Relaxed surfaces of Pd3S2 (R32)

Miller indices refer to the conventional cell with roughly a = 6.2 Å, c = 7.9 Å. A slab's termination, or an adsorbate's site, needn't be the most stable one. Unless it was free, the lattice is the bulk crystal's, which may come from another functional.

A (10-11) slab (6 Pd and 4 S atoms), relaxed in RPBE:
10
Lattice="4.492 0 0 -0.1131 4.4906 0 0 0 21.0926" pbc="T T F"
Pd 0.025 1.296 7.272
S 0.845 3.544 7.251
Pd 3.114 3.461 8.268
S 3.2 1.181 9.337
Pd 1.011 0.055 9.532
Pd 4.182 1.343 11.561
S 0.76 3.56 11.755
Pd 3.042 3.531 12.825
Pd 0.955 0.388 13.821
S 3.182 1.265 13.842

A (10-11) slab with N added as an adsorbate (1 N, 12 Pd and 8 S atoms), relaxed in RPBE with the first 10 atoms held:
21
Lattice="4.3789 4.4906 0 -4.6051 4.4906 0 0 0 21.0926" pbc="T T F"
Pd 0.025 1.296 6.022
S 0.845 3.544 6.001
Pd -0.088 5.786 6.022
S 0.732 8.034 6.001
Pd -1.378 3.461 7.018
Pd 3.114 3.461 7.018
S -1.405 5.671 8.087
S 3.087 5.671 8.087
Pd -3.594 4.545 8.282
Pd 0.898 4.545 8.282
Pd -0.208 6.706 9.768
S 0.815 3.562 10.352
Pd -0.103 1.439 10.538
S -3.441 3.953 10.714
Pd 2.353 2.452 11.75
Pd 1.468 5.241 11.79
Pd -1.486 4.307 11.997
S -1.134 1.965 12.676
Pd -0.408 8.738 12.704
N -0.931 6.851 13.308
S -0.159 5.47 13.487

A (10-11) slab with N added as an adsorbate (1 N, 12 Pd and 8 S atoms), relaxed in RPBE with the first 10 atoms held:
21
Lattice="4.3789 4.4906 0 -4.6051 4.4906 0 0 0 21.0926" pbc="T T F"
Pd 0.025 1.296 6.022
S 0.845 3.544 6.001
Pd -0.088 5.786 6.022
S 0.732 8.034 6.001
Pd -1.378 3.461 7.018
Pd 3.114 3.461 7.018
S -1.405 5.671 8.087
S 3.087 5.671 8.087
Pd -3.594 4.545 8.282
Pd 0.898 4.545 8.282
Pd -0.295 1.309 10.334
Pd -0.377 5.938 10.308
S -3.725 3.634 10.511
S 0.731 3.623 10.547
Pd -1.499 3.557 11.418
Pd 3.024 3.558 11.704
S -1.328 1.363 12.615
Pd -3.649 4.822 12.637
Pd 0.734 5.02 12.613
S -1.038 6.346 13.288
N -2.3 5.611 13.815

A (10-11) slab (12 Pd and 8 S atoms), relaxed in RPBE with the first 10 atoms held:
20
Lattice="4.3789 4.4906 0 -4.6051 4.4906 0 0 0 21.0926" pbc="T T F"
Pd 0.025 1.296 6.022
S 0.845 3.544 6.001
Pd -0.088 5.786 6.022
S 0.732 8.034 6.001
Pd -1.378 3.461 7.018
Pd 3.114 3.461 7.018
S -1.405 5.671 8.087
S 3.087 5.671 8.087
Pd -3.594 4.545 8.282
Pd 0.898 4.545 8.282
Pd -0.311 1.34 10.314
Pd -0.425 5.831 10.315
S 0.758 3.558 10.506
S 0.641 8.049 10.507
Pd -1.452 3.526 11.579
Pd 3.04 3.527 11.578
Pd -3.654 4.876 12.578
Pd 0.838 4.876 12.578
S -1.426 5.75 12.59
S 3.065 5.75 12.592
